Relaxed structures from a DFT study of the reaction O-Hf(C5H5)(NMe2)2* + H2O → O-Hf(C5H5)(NMe2)(OH)* + HNMe2 (co-reactant's ligand exchange; following O-H* + HfCp(NMe2)3 → O-Hf(C5H5)(NMe2)2* + HNMe2; the grafted Hf is bonded to one O of the surface) on amorphous Ta2O5 with 4.7 OH per nm²

They can include metastable forms and reference structures, such as a clean host or a free molecule. Learned potentials proposed many of the starting structures, and made any amorphous part.

A slab (C7H23HfNO67Ta24), relaxed in r2SCAN+rVV10 with the first 49 atoms held:
123
Lattice="11.1278 0 0 -0.443 11.4116 0 0 0 30" pbc="T T F"
H 3.724 9.519 6
H 2.882 7.387 6.176
O 2.842 9.295 6.318
O 2.924 6.495 6.567
H 0.595 9.244 6.573
H 1.854 0.684 7.546
O 0.745 9.534 7.479
H 6.773 5.905 7.679
O 9.882 7.999 7.74
O 7.698 6.181 7.752
O 4.599 10.292 7.785
O 2.536 0.328 8.125
O 4.84 5.154 8.054
Ta 2.679 9.712 8.248
Ta 3.183 6.081 8.387
O 7.596 0.341 8.471
O 9.711 10.951 8.577
H 5.228 4.592 8.747
O 1.61 5.16 8.701
O 10.525 2.332 8.774
O 10.202 5.142 8.752
Ta 9.133 6.652 8.841
O 3.209 7.957 8.753
Ta 5.841 0.005 9.033
O 1.934 2.64 8.963
Ta 10.502 9.309 9.037
O 4.866 1.625 9.154
Ta 9.224 1.087 9.33
Ta 0.372 3.85 9.551
O 7.918 2.576 9.663
O 1.227 9.526 9.707
Ta 3.028 1.444 9.814
O 8.508 8.423 9.819
O 3.427 10.754 9.916
O -0.254 7.551 10.128
O 3.652 5.792 10.381
O 8.093 5.994 10.474
O 5.946 4.169 10.618
O 5.814 10.594 10.649
Ta 7.89 4.029 10.814
O 9.86 3.814 10.904
O 9.649 0.663 11.041
O 5.704 8.032 10.97
O 10.435 9.963 11.014
O 1.763 1.004 11.234
O 3.557 2.826 11.165
O 1.224 3.877 11.188
Ta 7.494 7.897 11.373
O 2.809 8.551 11.393
Ta 4.334 4.618 11.552
Ta 0.81 8.431 11.553
Ta 4.378 9.508 11.627
Ta 0.214 0.015 12.205
O 1.239 6.789 12.431
O -0.049 2.048 12.518
O 7.701 9.386 12.475
O 3.74 11.179 12.499
O 8.018 3.559 12.601
Ta 1.948 2.719 12.713
O 10.201 8.111 12.731
O 0.962 9.998 12.748
O 5.389 5.562 12.854
Ta 10.079 3.62 12.968
O 2.943 4.594 12.965
O 10.004 5.467 12.972
O 7.728 6.873 13.039
O 4.829 8.986 13.363
O 9.588 11.228 13.646
O 3.54 2.24 13.655
O 1.555 0.879 13.771
O 0.802 3.925 13.837
Ta 1.832 5.87 14.039
Ta 3.398 0.319 14.058
Ta 9.697 7.004 14.09
Ta 8.085 10.281 14.115
O 6.567 11.329 14.051
Ta 6.498 5.96 14.317
O 3.141 7.128 14.287
O 9.448 3.168 14.73
O 0.182 6.672 14.929
O 2.854 10.005 14.965
O 8.341 5.656 15.139
O 8.942 8.633 15.137
O 6.244 4.299 15.233
Ta 4.104 8.59 15.228
O 5.747 7.269 15.3
H 0.468 10.487 15.299
O 4.698 0.761 15.431
Ta 7.958 3.652 15.777
O 2.315 5.229 15.847
H 10.266 0.986 15.936
O 7.323 1.928 15.934
Ta 6.401 0.222 15.995
O 7.821 10.676 16.05
O 5.334 9.751 16.198
H 1.851 4.494 16.256
C 0.111 10.723 16.288
C 10.745 0.311 16.628
H 2.991 6.894 16.753
O 3.366 7.792 16.808
Hf 9.227 9.494 17.057
H 6.43 9.196 17.219
H 8.179 6.762 17.264
H 9.673 5.876 17.461
H 1.2 9.237 17.514
C 0.481 10.042 17.471
O 8.347 3.814 17.611
O 7.212 8.986 17.839
O 6.334 0.413 17.909
C 9.026 6.628 17.937
C 10.494 0.226 18.017
H 8.871 4.466 18.078
N 9.802 7.828 18.129
H 7.005 8.198 18.348
H 0.472 6.765 18.426
C -0.256 10.607 18.544
H 5.465 11.205 18.503
H 9.793 0.837 18.568
H 8.656 6.226 18.898
C -0.193 7.458 18.963
H 0.397 8.312 19.271
H -0.214 10.31 19.581
H 10.59 6.942 19.871
